Relaxed crystal structures

CaSbO2I (Cmcm), relaxed in r2SCANh:
{"group": "Cmcm", "cell": {"a": 5.656, "b": 13.247, "c": 5.47}, "sites": [["Ca", "4c", 0, 0.0903, 0.25], ["Sb", "4c", 0, 0.4284, 0.25], ["O", "8e", 0.2722, 0, 0], ["I", "4c", 0, 0.7591, 0.25]]}

CaBiO2I (Cmcm), relaxed in r2SCANh:
{"group": "Cmcm", "cell": {"a": 5.737, "b": 13.333, "c": 5.65}, "sites": [["Ca", "4c", 0, 0.0808, 0.25], ["Bi", "4c", 0, 0.4224, 0.25], ["O", "8e", 0.2631, 0, 0], ["I", "4c", 0, 0.757, 0.25]]}

SrBiO2I (Cmcm), relaxed in r2SCANh:
{"group": "Cmcm", "cell": {"a": 5.892, "b": 13.694, "c": 5.742}, "sites": [["Sr", "4c", 0, 0.0929, 0.25], ["Bi", "4c", 0, 0.4271, 0.25], ["O", "8e", 0.2709, 0, 0], ["I", "4c", 0, 0.7559, 0.25]]}

BaBiO2I (Cmcm), relaxed in r2SCANh:
{"group": "Cmcm", "cell": {"a": 6.097, "b": 14.274, "c": 5.842}, "sites": [["Ba", "4c", 0, 0.1007, 0.25], ["Bi", "4c", 0, 0.4321, 0.25], ["O", "8e", 0.2795, 0, 0], ["I", "4c", 0, 0.7527, 0.25]]}

Ba2BiO3I (P3m1), relaxed in r2SCANh:
{"group": "P3m1", "cell": {"a": 6.08, "c": 6.965}, "sites": [["Bi", "1a", 0, 0, 0.175], ["O", "3d", 0.1612, 0.8388, 0.0156], ["Ba", "1b", "1/3", "2/3", 0.7856], ["Ba", "1c", "2/3", "1/3", 0.0397], ["I", "1c", "2/3", "1/3", 0.5429]]}

Ba2BiO3I (R3), relaxed in r2SCANh:
{"group": "R3", "cell": {"a": 6.152, "c": 20.03}, "sites": [["Bi", "3a", 0, 0, 0.06], ["O", "9b", 0.2953, 0.0091, 0.0109], ["Ba", "3a", 0, 0, 0.2853], ["Ba", "3a", 0, 0, 0.7405], ["I", "3a", 0, 0, 0.507]]}

Ba2BiO3I (P1), relaxed in r2SCANh:
{"group": "P1", "cell": {"a": 4.838, "b": 6.27, "c": 7.682, "alpha": 87.9, "beta": 71.65, "gamma": 110.72}, "sites": [["Bi", "1a", 0.953, 0.046, 0.149], ["O", "1a", 0.4029, 0.0472, 0.1035], ["O", "1a", 0.1421, 0.3967, 1.0407], ["O", "1a", 0.9127, 0.8453, -0.0574], ["Ba", "1a", 0.6102, 0.4528, 0.18], ["Ba", "1a", 0.4681, 0.819, 0.8165], ["I", "1a", -0.0869, 0.4495, 0.5656]]}

Cs4BiO3I (P3m1), relaxed in r2SCANh:
{"group": "P3m1", "cell": {"a": 6.749, "c": 7.971}, "sites": [["Bi", "1a", 0, 0, 0.12], ["O", "3d", 0.1498, 0.8502, -0.0114], ["Cs", "1b", "1/3", "2/3", 0.7692], ["Cs", "1b", "1/3", "2/3", 0.2369], ["Cs", "1a", 0, 0, 0.6799], ["Cs", "1c", "2/3", "1/3", -0.0069], ["I", "1c", "2/3", "1/3", 0.4996]]}

Rb4BiO3I (P3m1), relaxed in r2SCANh:
{"group": "P3m1", "cell": {"a": 6.547, "c": 7.568}, "sites": [["Bi", "1a", 0, 0, 0.128], ["O", "3d", 0.1527, 0.8473, -0.013], ["Rb", "1b", "1/3", "2/3", 0.7698], ["Rb", "1b", "1/3", "2/3", 0.2258], ["Rb", "1a", 0, 0, 0.6885], ["Rb", "1c", "2/3", "1/3", -0.0099], ["I", "1c", "2/3", "1/3", 0.4985]]}

CsBi2O3I (R3m), relaxed in r2SCANh:
{"group": "R3m", "cell": {"a": 6.031, "c": 20.823}, "sites": [["Cs", "3a", 0, 0, 0.927], ["I", "3a", 0, 0, 0.123], ["Bi", "3a", 0, 0, 0.3795], ["Bi", "3a", 0, 0, 0.7128], ["O", "9b", 0.5002, 0.4998, -0.0083]]}

Cs2BiO2I (C2/m), relaxed in r2SCANh:
{"group": "C2/m", "cell": {"a": 8.55, "b": 8.734, "c": 11.03, "beta": 90.46}, "sites": [["Cs", "8j", -0.0073, 0.257, 0.2795], ["Bi", "4i", 0.1903, 0, 0.0032], ["O", "4g", 0, 0.1582, 0], ["O", "4i", 0.2337, 0, 0.1786], ["I", "4i", 0.7521, 0, 0.4751]]}

Cs4BiO3I (R3m), relaxed in r2SCANh:
{"group": "R3m", "cell": {"a": 7.319, "c": 20.8}, "sites": [["Bi", "3a", 0, 0, 0.98], ["O", "9b", 0.8537, 0.1463, 0.0238], ["I", "3a", 0, 0, 0.2155], ["Cs", "3a", 0, 0, 0.603], ["Cs", "9b", 0.4978, 0.5022, 0.0961]]}

BiOI (P4/nmm), relaxed in r2SCANh:
{"group": "P4/nmm", "origin": 2, "cell": {"a": 3.994, "c": 9.601}, "sites": [["Bi", "2c", 0.25, 0.25, 0.1262], ["O", "2a", 0.75, 0.25, 0], ["I", "2c", 0.25, 0.25, 0.68]]}

RaBiO2I (Cmcm), relaxed in r2SCANh:
{"group": "Cmcm", "cell": {"a": 6.215, "b": 14.725, "c": 5.874}, "sites": [["Ra", "4c", 0, 0.1037, 0.25], ["Bi", "4c", 0, 0.4351, 0.25], ["O", "8e", 0.2837, 0, 0], ["I", "4c", 0, 0.75, 0.25]]}
